Relaxed crystal structures

Ga2Se3 (Cc), relaxed in PBE:
{"group": "Cc", "cell": {"a": 6.813, "b": 12.007, "c": 6.771, "beta": 108.58}, "sites": [["Ga", "4a", 0, 0.0857, 0], ["Ga", "4a", 0.0331, 0.2503, 0.5042], ["Se", "4a", 0.1344, 0.4126, 0.3609], ["Se", "4a", 0.1456, 0.2573, 0.8911], ["Se", "4a", 0.1627, 0.0773, 0.3854]]}

BaGa2SiSe6 (P1), relaxed in PBE:
{"group": "P1", "cell": {"a": 6.63, "b": 6.808, "c": 6.529, "alpha": 104.32, "beta": 97.81, "gamma": 98.71}, "sites": [["Ba", "1a", 0, 0, 0], ["Si", "1a", 0.1596, 0.4166, 0.6169], ["Ga", "1a", 0.5925, 0.1485, 0.4579], ["Ga", "1a", 0.4517, 0.5592, 0.1993], ["Se", "1a", 0.379, 0.6825, 0.8749], ["Se", "1a", 0.8554, 0.3932, 0.7509], ["Se", "1a", 0.7311, 0.8346, 0.414], ["Se", "1a", 0.5372, 0.2175, 0.1117], ["Se", "1a", 0.1089, 0.5107, 0.3033], ["Se", "1a", 0.2462, 0.0956, 0.5574]]}

LiGaSe2 (I-42d), relaxed in PBE:
{"group": "I-42d", "cell": {"a": 5.911, "c": 11.005}, "sites": [["Li", "4a", 0, 0, 0], ["Ga", "4b", 0, 0, 0.5], ["Se", "8d", 0.2666, 0.25, 0.125]]}

Li2Ga2Se3S (P21), relaxed in PBE:
{"group": "P2_1", "cell": {"a": 8.247, "b": 6.592, "c": 6.821, "beta": 90.58}, "sites": [["Ga", "2a", 0.1253, 0, 0.0821], ["Ga", "2a", 0.3685, -0.0003, 0.5701], ["Li", "2a", 0.1096, 0.5193, 0.4221], ["Li", "2a", 0.3768, 0.4945, 0.9136], ["S", "2a", 0.1355, 0.8918, 0.4068], ["Se", "2a", 0.3645, 0.8807, 0.9094], ["Se", "2a", 0.1191, 0.3715, 0.0741], ["Se", "2a", 0.3791, 0.3705, 0.5633]]}

Li3Ga3Se4S2 (C2), relaxed in PBE:
{"group": "C2", "cell": {"a": 16.259, "b": 5.877, "c": 5.696, "beta": 90.89}, "sites": [["Ga", "2a", 0, 0, 0], ["Li", "2b", 0, 0.4739, 0.5], ["Ga", "4c", 0.1635, 0.0011, 0.491], ["Li", "4c", 0.1644, 0.4834, 0.016], ["S", "4c", 0.0818, 0.2268, 0.2436], ["Se", "4c", 0.0843, 0.7578, 0.755], ["Se", "4c", 0.2491, 0.2487, 0.7371]]}

Li2Ga2Se3S (Pc), relaxed in PBE:
{"group": "Pn", "cell": {"a": 6.534, "b": 6.913, "c": 8.225, "beta": 89.25}, "sites": [["Ga", "2a", 0.007, 0.8201, 0.126], ["Ga", "2a", 0.496, 0.6789, 0.8785], ["Li", "2a", 0.4896, 0.142, 0.1221], ["Li", "2a", 0.9878, 0.3308, 0.8662], ["Se", "2a", 0.8827, 0.1534, 0.1343], ["Se", "2a", 0.3814, 0.3422, 0.8703], ["S", "2a", 0.3631, 0.813, 0.1148], ["Se", "2a", 0.8702, 0.6824, 0.8786]]}

SrGa2SiSe6 (P1), relaxed in PBE:
{"group": "P1", "cell": {"a": 6.601, "b": 6.737, "c": 6.501, "alpha": 102.25, "beta": 96.09, "gamma": 98.71}, "sites": [["Sr", "1a", 0, 0, 0], ["Si", "1a", 0.1117, 0.3821, 0.5728], ["Ga", "1a", 0.5534, 0.1073, 0.4146], ["Ga", "1a", 0.412, 0.5285, 0.1392], ["Se", "1a", 0.3196, 0.6528, 0.8157], ["Se", "1a", 0.8045, 0.3375, 0.7069], ["Se", "1a", 0.6934, 0.7926, 0.3393], ["Se", "1a", 0.4977, 0.185, 0.0688], ["Se", "1a", 0.0672, 0.477, 0.2548], ["Se", "1a", 0.2053, 0.0612, 0.5251]]}
